Relaxed structures from a DFT study of trifluoroacetylacetone (enol) adsorbed on Si(100)-(2×1), with one H on each dimer atom

They can include metastable forms and reference structures, such as a clean host or a free molecule. Learned potentials proposed many of the starting structures, and made any amorphous part.

A slab (C5F3H29O2Si56), relaxed in r2SCAN+rVV10 with the first 32 atoms held:
95
Lattice="10.8715 0 0 0 10.8715 0 0 0 31" pbc="T T F"
H 0.806 0.806 5.006
H 6.239 0.804 5
H 1.912 1.912 5.006
H 7.35 1.914 5
H 3.524 3.524 5.006
H 8.957 3.522 5
H 4.63 4.63 5.006
H 10.068 4.632 5
H 0.804 6.239 5
H 6.242 6.242 5.006
H 7.348 7.348 5.006
H 1.914 7.35 5
H 3.522 8.957 5
H 8.959 8.959 5.006
H 4.632 10.068 5
H 10.066 10.066 5.006
Si 0 0 5.928
Si 5.436 0 5.928
Si 2.718 2.718 5.928
Si 8.154 2.718 5.928
Si 0 5.436 5.928
Si 5.436 5.436 5.928
Si 2.718 8.154 5.928
Si 8.154 8.154 5.928
Si 4.077 1.359 7.287
Si 9.513 1.359 7.287
Si 1.359 4.077 7.287
Si 6.795 4.077 7.287
Si 4.077 6.795 7.287
Si 9.513 6.795 7.287
Si 1.359 9.513 7.287
Si 6.795 9.513 7.287
Si 8.131 0.023 8.644
Si 5.459 2.695 8.643
Si 10.848 2.74 8.643
Si 8.176 5.413 8.643
Si 2.695 5.461 8.644
Si 0.025 8.132 8.644
Si 5.412 8.177 8.644
Si 2.742 10.847 8.643
Si 1.359 1.356 9.915
Si 4.079 4.08 9.916
Si 6.793 6.795 9.918
Si 9.514 9.513 9.918
Si 6.793 1.358 10.084
Si 9.512 4.078 10.082
Si 1.363 6.801 10.086
Si 4.075 9.511 10.087
Si 2.719 2.717 11.224
Si 5.434 5.439 11.238
Si 8.152 8.155 11.23
Si 0.004 10.869 11.237
Si 8.152 2.719 11.481
Si 0.001 5.44 11.477
Si 2.72 8.156 11.498
Si 5.434 10.869 11.485
Si 9.585 1.283 12.72
Si 3.999 1.438 12.719
Si 1.437 4.004 12.708
Si 6.719 4.152 12.725
Si 4.157 6.72 12.74
Si 9.437 6.872 12.718
Si 6.869 9.432 12.726
Si 1.285 9.594 12.742
Si 2.209 0.525 13.947
Si 0.504 2.22 13.926
Si 4.93 3.221 13.942
Si 3.225 4.918 13.935
Si 7.654 5.94 13.94
Si 10.356 8.663 13.942
Si 8.656 10.367 13.941
Si 5.953 7.642 13.957
H 0.124 2.605 15.319
H 5.301 2.843 15.338
H 2.822 5.263 15.326
H 8.042 5.56 15.332
H 10.706 8.276 15.34
H 8.281 10.745 15.337
H 2.588 0.198 15.35
H 5.607 8.015 15.357
F 2.785 8.317 15.548
C 2.762 8.379 16.9
F 1.696 9.117 17.25
F 3.858 9.017 17.299
H 0.516 6.938 17.427
H 0.045 3.429 17.521
C 2.691 6.948 17.459
C 1.412 6.367 17.618
O 3.771 6.37 17.666
H 10.066 4.939 17.927
C 1.326 5.042 17.99
H 3.188 4.95 18.059
C 0.049 4.312 18.164
O 2.404 4.329 18.216
H 10.841 3.957 19.194

A slab (C5F3H29O2Si56), relaxed in r2SCAN+rVV10 with the first 32 atoms held:
95
Lattice="10.8715 0 0 0 10.8715 0 0 0 31" pbc="T T F"
H 0.806 0.806 5.006
H 6.239 0.804 5
H 1.912 1.912 5.006
H 7.35 1.914 5
H 3.524 3.524 5.006
H 8.957 3.522 5
H 4.63 4.63 5.006
H 10.068 4.632 5
H 0.804 6.239 5
H 6.242 6.242 5.006
H 7.348 7.348 5.006
H 1.914 7.35 5
H 3.522 8.957 5
H 8.959 8.959 5.006
H 4.632 10.068 5
H 10.066 10.066 5.006
Si 0 0 5.928
Si 5.436 0 5.928
Si 2.718 2.718 5.928
Si 8.154 2.718 5.928
Si 0 5.436 5.928
Si 5.436 5.436 5.928
Si 2.718 8.154 5.928
Si 8.154 8.154 5.928
Si 4.077 1.359 7.287
Si 9.513 1.359 7.287
Si 1.359 4.077 7.287
Si 6.795 4.077 7.287
Si 4.077 6.795 7.287
Si 9.513 6.795 7.287
Si 1.359 9.513 7.287
Si 6.795 9.513 7.287
Si 8.133 0.025 8.643
Si 5.461 2.697 8.643
Si 10.848 2.742 8.646
Si 8.179 5.412 8.646
Si 2.693 5.457 8.643
Si 0.022 8.128 8.643
Si 5.414 8.176 8.642
Si 2.74 10.85 8.643
Si 1.361 1.361 9.919
Si 4.077 4.077 9.918
Si 6.797 6.795 9.918
Si 9.514 9.513 9.915
Si 6.809 1.373 10.081
Si 9.516 4.079 10.091
Si 1.347 6.781 10.084
Si 4.076 9.512 10.078
Si 0.001 0 11.232
Si 2.716 2.724 11.237
Si 5.439 5.435 11.233
Si 8.159 8.152 11.233
Si 5.446 0.011 11.459
Si 8.164 2.729 11.504
Si 10.866 5.428 11.511
Si 2.708 8.142 11.463
Si 9.605 1.284 12.739
Si 4.021 1.435 12.703
Si 6.722 4.169 12.744
Si 4.135 6.716 12.707
Si 9.428 6.874 12.747
Si 6.87 9.455 12.7
Si 1.283 9.569 12.706
Si 1.438 3.99 12.754
Si 2.26 0.459 13.909
Si 0.57 2.149 13.945
Si 4.931 3.224 13.939
Si 3.232 4.928 13.949
Si 7.591 6.009 13.945
Si 5.897 7.694 13.909
Si 10.364 8.666 13.946
Si 8.661 10.365 13.931
H 9.259 3.854 15.238
H 2.637 0.083 15.305
H 5.298 2.836 15.335
H 2.888 5.306 15.348
H 5.522 8.073 15.305
H 10.731 8.32 15.348
H 8.275 10.728 15.329
H 0.276 2.418 15.38
H 7.883 5.723 15.377
O 10.456 4.96 15.543
O 8.59 3.184 15.574
C 10.468 4.835 16.776
C 8.704 3.18 16.884
F 1.133 6.656 16.884
H 7.871 1.258 17.156
H 6.747 2.583 17.39
C 9.62 3.983 17.526
C 7.775 2.261 17.577
C 0.66 5.62 17.569
F 1.693 4.806 17.865
H 7.96 2.236 18.647
H 9.695 3.955 18.602
F 0.167 6.079 18.735

A slab (C5F3H29O2Si56), relaxed in r2SCAN+rVV10 with the first 32 atoms held:
95
Lattice="10.8715 0 0 0 10.8715 0 0 0 31" pbc="T T F"
H 0.806 0.806 5.006
H 6.239 0.804 5
H 1.912 1.912 5.006
H 7.35 1.914 5
H 3.524 3.524 5.006
H 8.957 3.522 5
H 4.63 4.63 5.006
H 10.068 4.632 5
H 0.804 6.239 5
H 6.242 6.242 5.006
H 7.348 7.348 5.006
H 1.914 7.35 5
H 3.522 8.957 5
H 8.959 8.959 5.006
H 4.632 10.068 5
H 10.066 10.066 5.006
Si 0 0 5.928
Si 5.436 0 5.928
Si 2.718 2.718 5.928
Si 8.154 2.718 5.928
Si 0 5.436 5.928
Si 5.436 5.436 5.928
Si 2.718 8.154 5.928
Si 8.154 8.154 5.928
Si 4.077 1.359 7.287
Si 9.513 1.359 7.287
Si 1.359 4.077 7.287
Si 6.795 4.077 7.287
Si 4.077 6.795 7.287
Si 9.513 6.795 7.287
Si 1.359 9.513 7.287
Si 6.795 9.513 7.287
Si 8.13 0.023 8.644
Si 5.458 2.695 8.643
Si 10.848 2.743 8.644
Si 8.178 5.413 8.643
Si 2.693 5.459 8.644
Si 0.023 8.129 8.643
Si 5.413 8.177 8.644
Si 2.741 10.85 8.643
Si 1.36 1.361 9.917
Si 4.075 4.076 9.917
Si 6.799 6.797 9.917
Si 9.511 9.508 9.916
Si 6.794 1.36 10.083
Si 9.514 4.081 10.086
Si 1.356 6.793 10.086
Si 4.076 9.514 10.083
Si 2.715 2.722 11.237
Si 5.438 5.436 11.227
Si 8.156 8.152 11.24
Si 0 10.869 11.225
Si 5.435 0 11.484
Si 8.153 2.721 11.481
Si 10.868 5.44 11.496
Si 2.715 8.155 11.482
Si 9.588 1.28 12.71
Si 3.999 1.434 12.725
Si 1.432 4.003 12.735
Si 6.721 4.159 12.722
Si 4.156 6.721 12.714
Si 9.435 6.875 12.744
Si 6.87 9.439 12.726
Si 1.278 9.588 12.722
Si 2.208 0.504 13.939
Si 0.503 2.201 13.933
Si 4.931 3.227 13.936
Si 3.233 4.933 13.934
Si 5.938 7.649 13.941
Si 8.658 10.374 13.941
Si 7.639 5.945 13.954
Si 10.361 8.674 13.953
H 2.578 0.123 15.336
H 0.095 2.546 15.321
H 5.31 2.857 15.335
H 2.888 5.33 15.328
H 5.55 8.027 15.334
H 8.28 10.762 15.333
H 7.99 5.562 15.352
H 10.742 8.33 15.353
F 10.82 5.553 15.703
C 0.218 5.553 17.027
H 3.771 1.796 17.154
F 1.287 6.334 17.221
C 0.463 4.132 17.489
H 2.586 4.239 17.509
O 10.235 3.441 17.637
C 1.714 3.618 17.644
F 10.048 6.106 17.651
C 1.835 2.214 17.945
H 10.584 2.491 17.862
O 0.818 1.506 18.09
C 3.2 1.615 18.068
H 3.127 0.547 18.255
H 3.745 2.101 18.881

A slab (C5F3H29O2Si56), relaxed in r2SCAN+rVV10 with the first 32 atoms held:
95
Lattice="10.8715 0 0 0 10.8715 0 0 0 31" pbc="T T F"
H 0.806 0.806 5.006
H 6.239 0.804 5
H 1.912 1.912 5.006
H 7.35 1.914 5
H 3.524 3.524 5.006
H 8.957 3.522 5
H 4.63 4.63 5.006
H 10.068 4.632 5
H 0.804 6.239 5
H 6.242 6.242 5.006
H 7.348 7.348 5.006
H 1.914 7.35 5
H 3.522 8.957 5
H 8.959 8.959 5.006
H 4.632 10.068 5
H 10.066 10.066 5.006
Si 0 0 5.928
Si 5.436 0 5.928
Si 2.718 2.718 5.928
Si 8.154 2.718 5.928
Si 0 5.436 5.928
Si 5.436 5.436 5.928
Si 2.718 8.154 5.928
Si 8.154 8.154 5.928
Si 4.077 1.359 7.287
Si 9.513 1.359 7.287
Si 1.359 4.077 7.287
Si 6.795 4.077 7.287
Si 4.077 6.795 7.287
Si 9.513 6.795 7.287
Si 1.359 9.513 7.287
Si 6.795 9.513 7.287
Si 8.13 0.023 8.643
Si 5.458 2.695 8.644
Si 10.848 2.743 8.643
Si 8.178 5.413 8.644
Si 2.692 5.46 8.643
Si 0.023 8.13 8.644
Si 5.413 8.178 8.643
Si 2.741 10.85 8.644
Si 1.36 1.364 9.917
Si 4.072 4.076 9.916
Si 6.796 6.796 9.918
Si 9.511 9.512 9.918
Si 6.795 1.359 10.083
Si 9.515 4.079 10.086
Si 1.356 6.793 10.086
Si 4.077 9.513 10.083
Si 10.87 0.004 11.227
Si 2.715 2.722 11.24
Si 5.431 5.437 11.225
Si 8.156 8.152 11.238
Si 5.434 0.001 11.485
Si 8.154 2.719 11.481
Si 0.002 5.434 11.495
Si 2.717 8.152 11.482
Si 9.592 1.288 12.722
Si 4.001 1.437 12.727
Si 1.437 4.001 12.743
Si 6.713 4.153 12.711
Si 4.149 6.715 12.721
Si 9.436 6.869 12.736
Si 6.868 9.436 12.725
Si 1.284 9.594 12.714
Si 2.211 0.505 13.942
Si 4.934 3.225 13.943
Si 7.634 5.94 13.933
Si 5.937 7.644 13.939
Si 10.367 8.67 13.933
Si 8.662 10.368 13.935
Si 0.507 2.206 13.954
Si 3.233 4.928 13.954
H 2.588 0.117 15.334
H 5.323 2.848 15.334
H 7.976 5.53 15.321
H 5.554 8.015 15.334
H 10.765 8.327 15.327
H 8.293 10.749 15.334
H 0.123 2.562 15.351
H 2.881 5.31 15.352
F 0.063 5.415 15.769
C 0.037 5.715 17.087
H 7.165 9.303 17.094
F 0.822 6.782 17.274
C 9.48 5.982 17.516
H 9.598 8.105 17.486
C 8.97 7.239 17.632
F 0.567 4.683 17.745
O 8.78 4.891 17.682
H 7.828 5.252 17.883
C 7.564 7.376 17.916
C 6.972 8.746 18.014
O 6.848 6.365 18.073
H 5.902 8.682 18.192
H 7.453 9.3 18.823

A slab (C5F3H29O2Si56), relaxed in r2SCAN+rVV10 with the first 32 atoms held:
95
Lattice="10.8715 0 0 0 10.8715 0 0 0 31" pbc="T T F"
H 0.806 0.806 5.006
H 6.239 0.804 5
H 1.912 1.912 5.006
H 7.35 1.914 5
H 3.524 3.524 5.006
H 8.957 3.522 5
H 4.63 4.63 5.006
H 10.068 4.632 5
H 0.804 6.239 5
H 6.242 6.242 5.006
H 7.348 7.348 5.006
H 1.914 7.35 5
H 3.522 8.957 5
H 8.959 8.959 5.006
H 4.632 10.068 5
H 10.066 10.066 5.006
Si 0 0 5.928
Si 5.436 0 5.928
Si 2.718 2.718 5.928
Si 8.154 2.718 5.928
Si 0 5.436 5.928
Si 5.436 5.436 5.928
Si 2.718 8.154 5.928
Si 8.154 8.154 5.928
Si 4.077 1.359 7.287
Si 9.513 1.359 7.287
Si 1.359 4.077 7.287
Si 6.795 4.077 7.287
Si 4.077 6.795 7.287
Si 9.513 6.795 7.287
Si 1.359 9.513 7.287
Si 6.795 9.513 7.287
Si 8.129 0.025 8.643
Si 5.459 2.696 8.645
Si 10.851 2.74 8.643
Si 8.177 5.411 8.645
Si 2.695 5.459 8.643
Si 0.023 8.131 8.644
Si 5.415 8.174 8.643
Si 2.743 10.849 8.645
Si 1.363 1.361 9.919
Si 4.077 4.078 9.919
Si 6.794 6.792 9.921
Si 9.511 9.515 9.916
Si 6.795 1.36 10.086
Si 9.513 4.072 10.081
Si 1.359 6.795 10.083
Si 4.083 9.512 10.081
Si -0.001 0.002 11.23
Si 2.72 2.723 11.238
Si 5.431 5.436 11.241
Si 8.152 8.156 11.232
Si 5.439 0.001 11.486
Si 8.156 2.716 11.488
Si 10.869 5.432 11.479
Si 2.722 8.158 11.478
Si 9.593 1.282 12.731
Si 4.003 1.433 12.728
Si 1.428 4.002 12.727
Si 6.724 4.154 12.732
Si 4.15 6.728 12.729
Si 9.437 6.868 12.715
Si 6.873 9.437 12.731
Si 1.291 9.594 12.712
Si 2.211 0.506 13.944
Si 4.903 3.252 13.938
Si 3.201 4.952 13.948
Si 7.645 5.957 13.943
Si 10.39 8.642 13.93
Si 8.691 10.337 13.934
Si 0.51 2.21 13.951
Si 5.938 7.654 13.952
H 6.648 1.484 14.818
H 2.575 0.111 15.329
H 0.132 2.588 15.345
H 8.034 5.599 15.338
H 5.564 8.031 15.347
H 10.762 8.269 15.326
H 8.352 10.675 15.346
H 2.839 5.311 15.352
O 5.274 2.875 15.523
C 6.28 1.862 15.787
H 7.893 3.289 15.905
C 5.69 0.717 16.546
C 7.439 2.513 16.523
H 6.263 10.672 16.559
H 8.198 1.769 16.766
H 4.058 2.505 16.807
C 4.559 0.761 17.256
O 3.714 1.801 17.389
H 7.081 2.959 17.452
F 2.832 10.087 17.701
F 4.87 9.383 17.919
C 4.076 10.455 18.062
F 4.03 10.756 19.371

A slab (C5F3H29O2Si56), relaxed in r2SCAN+rVV10 with the first 32 atoms held:
95
Lattice="10.8715 0 0 0 10.8715 0 0 0 31" pbc="T T F"
H 0.806 0.806 5.006
H 6.239 0.804 5
H 1.912 1.912 5.006
H 7.35 1.914 5
H 3.524 3.524 5.006
H 8.957 3.522 5
H 4.63 4.63 5.006
H 10.068 4.632 5
H 0.804 6.239 5
H 6.242 6.242 5.006
H 7.348 7.348 5.006
H 1.914 7.35 5
H 3.522 8.957 5
H 8.959 8.959 5.006
H 4.632 10.068 5
H 10.066 10.066 5.006
Si 0 0 5.928
Si 5.436 0 5.928
Si 2.718 2.718 5.928
Si 8.154 2.718 5.928
Si 0 5.436 5.928
Si 5.436 5.436 5.928
Si 2.718 8.154 5.928
Si 8.154 8.154 5.928
Si 4.077 1.359 7.287
Si 9.513 1.359 7.287
Si 1.359 4.077 7.287
Si 6.795 4.077 7.287
Si 4.077 6.795 7.287
Si 9.513 6.795 7.287
Si 1.359 9.513 7.287
Si 6.795 9.513 7.287
Si 8.131 0.022 8.644
Si 5.458 2.694 8.643
Si 10.849 2.743 8.645
Si 8.177 5.413 8.642
Si 2.695 5.459 8.645
Si 0.024 8.128 8.642
Si 5.413 8.177 8.643
Si 2.74 10.853 8.643
Si 1.361 1.364 9.922
Si 4.077 4.076 9.919
Si 6.798 6.795 9.917
Si 9.514 9.508 9.915
Si 6.794 1.359 10.084
Si 9.513 4.079 10.084
Si 1.356 6.792 10.086
Si 4.076 9.516 10.079
Si 2.721 2.721 11.245
Si 5.445 5.428 11.23
Si 8.16 8.149 11.236
Si 0.003 10.866 11.227
Si 8.155 2.719 11.482
Si 10.865 5.438 11.492
Si 2.714 8.16 11.477
Si 5.437 10.868 11.483
Si 9.584 1.272 12.71
Si 4.006 1.429 12.729
Si 1.424 4.003 12.737
Si 6.726 4.152 12.731
Si 4.165 6.736 12.703
Si 9.435 6.87 12.741
Si 6.875 9.434 12.72
Si 1.279 9.586 12.727
Si 2.212 0.503 13.944
Si 0.496 2.194 13.934
Si 4.939 3.215 13.941
Si 3.247 4.943 13.904
Si 5.948 7.651 13.944
Si 8.661 10.363 13.942
Si 7.644 5.941 13.962
Si 10.365 8.662 13.956
H 2.583 0.132 15.342
H 0.089 2.543 15.327
H 5.292 2.865 15.35
H 5.554 8.053 15.325
H 8.28 10.753 15.332
O 2.893 5.491 15.449
H 8.012 5.563 15.357
H 10.746 8.302 15.351
F 0.195 5.433 15.82
H 2.041 3.668 15.994
C 2.341 4.626 16.443
H 4.115 6.373 16.502
C 1.028 5.281 16.874
O 4.711 6.257 17.262
F 1.218 6.493 17.409
C 3.272 4.376 17.582
F 0.393 4.519 17.778
C 4.33 5.135 17.914
H 3.07 3.495 18.175
H 6.263 4.686 18.669
C 5.246 4.825 19.044
H 4.934 3.929 19.574
H 5.272 5.665 19.74

A slab (C5F3H29O2Si56), relaxed in r2SCAN+rVV10 with the first 32 atoms held:
95
Lattice="10.8715 0 0 0 10.8715 0 0 0 31" pbc="T T F"
H 0.806 0.806 5.006
H 6.239 0.804 5
H 1.912 1.912 5.006
H 7.35 1.914 5
H 3.524 3.524 5.006
H 8.957 3.522 5
H 4.63 4.63 5.006
H 10.068 4.632 5
H 0.804 6.239 5
H 6.242 6.242 5.006
H 7.348 7.348 5.006
H 1.914 7.35 5
H 3.522 8.957 5
H 8.959 8.959 5.006
H 4.632 10.068 5
H 10.066 10.066 5.006
Si 0 0 5.928
Si 5.436 0 5.928
Si 2.718 2.718 5.928
Si 8.154 2.718 5.928
Si 0 5.436 5.928
Si 5.436 5.436 5.928
Si 2.718 8.154 5.928
Si 8.154 8.154 5.928
Si 4.077 1.359 7.287
Si 9.513 1.359 7.287
Si 1.359 4.077 7.287
Si 6.795 4.077 7.287
Si 4.077 6.795 7.287
Si 9.513 6.795 7.287
Si 1.359 9.513 7.287
Si 6.795 9.513 7.287
Si 8.129 0.024 8.642
Si 5.459 2.694 8.645
Si 10.853 2.74 8.643
Si 8.177 5.413 8.644
Si 2.694 5.458 8.644
Si 0.023 8.131 8.644
Si 5.413 8.177 8.642
Si 2.743 10.848 8.645
Si 1.365 1.361 9.922
Si 4.076 4.076 9.919
Si 6.795 6.798 9.918
Si 9.509 9.513 9.915
Si 6.792 1.355 10.086
Si 9.517 4.076 10.079
Si 1.36 6.794 10.084
Si 4.08 9.512 10.084
Si 10.867 0.002 11.227
Si 2.723 2.721 11.245
Si 5.428 5.444 11.23
Si 8.15 8.159 11.236
Si 8.161 2.713 11.476
Si 10.869 5.436 11.484
Si 2.72 8.154 11.483
Si 5.438 10.865 11.492
Si 9.586 1.278 12.726
Si 4.003 1.424 12.738
Si 1.431 4.005 12.73
Si 6.737 4.164 12.702
Si 4.152 6.723 12.733
Si 9.435 6.873 12.721
Si 6.871 9.434 12.74
Si 1.274 9.584 12.711
Si 2.193 0.498 13.935
Si 0.502 2.212 13.943
Si 4.95 3.242 13.909
Si 3.22 4.933 13.945
Si 7.65 5.946 13.944
Si 10.364 8.66 13.942
Si 5.942 7.643 13.96
Si 8.663 10.364 13.954
H 2.539 0.095 15.33
H 0.13 2.582 15.341
H 8.044 5.554 15.328
H 10.753 8.28 15.332
O 5.511 2.883 15.448
H 2.869 5.285 15.354
H 5.565 8.01 15.355
H 8.305 10.743 15.35
F 5.4 0.174 15.673
H 3.683 2.071 16.042
C 4.675 2.305 16.452
H 6.587 3.88 16.577
C 5.302 0.947 16.779
F 6.535 1.071 17.285
O 6.576 4.387 17.406
F 4.55 0.279 17.667
C 4.535 3.174 17.657
C 5.429 4.095 18.056
H 3.645 3.03 18.253
H 5.254 5.99 19.001
C 5.263 4.933 19.274
H 4.345 4.689 19.802
H 6.114 4.781 19.942

The free adsorbate (C5F3H5O2), relaxed in r2SCAN+rVV10:
15
C5F3H5O2
C -1.662 -1.835 0.65
C -0.393 -1.125 0.359
O 0.688 -1.851 0.501
C -0.32 0.197 -0.034
C 0.954 0.756 -0.282
O 2.03 0.143 -0.172
C 1.06 2.225 -0.727
F 1.617 2.302 -1.942
F -0.137 2.833 -0.785
F 1.828 2.915 0.125
H -1.756 -2.697 -0.014
H -1.636 -2.223 1.67
H -2.523 -1.184 0.528
H -1.218 0.783 -0.146
H 1.466 -1.237 0.269
